Relaxed structures: Cu6Sn5 with Ga on 2 of 10 Sn sites

The cell and atoms relaxed within their starting symmetry. The learned potential PET-MAD chose the sites of any additives.

The crystal (Cu12Ga2Sn8), relaxed in r2SCAN:
{"group": "C2/c", "cell": {"a": 10.906, "b": 7.112, "c": 9.75, "beta": 98.89}, "sites": [["Cu", "4a", 0, 0, 0], ["Cu", "4e", 0, 0.1496, 0.25], ["Cu", "8f", 0.0994, 0.4857, 0.2057], ["Cu", "8f", 0.1914, 0.0069, 0.8883], ["Ga", "4e", 0, 0.1984, 0.75], ["Sn", "8f", 0.1061, 0.3382, 0.4708], ["Sn", "8f", 0.2129, 0.1573, 0.142]]}
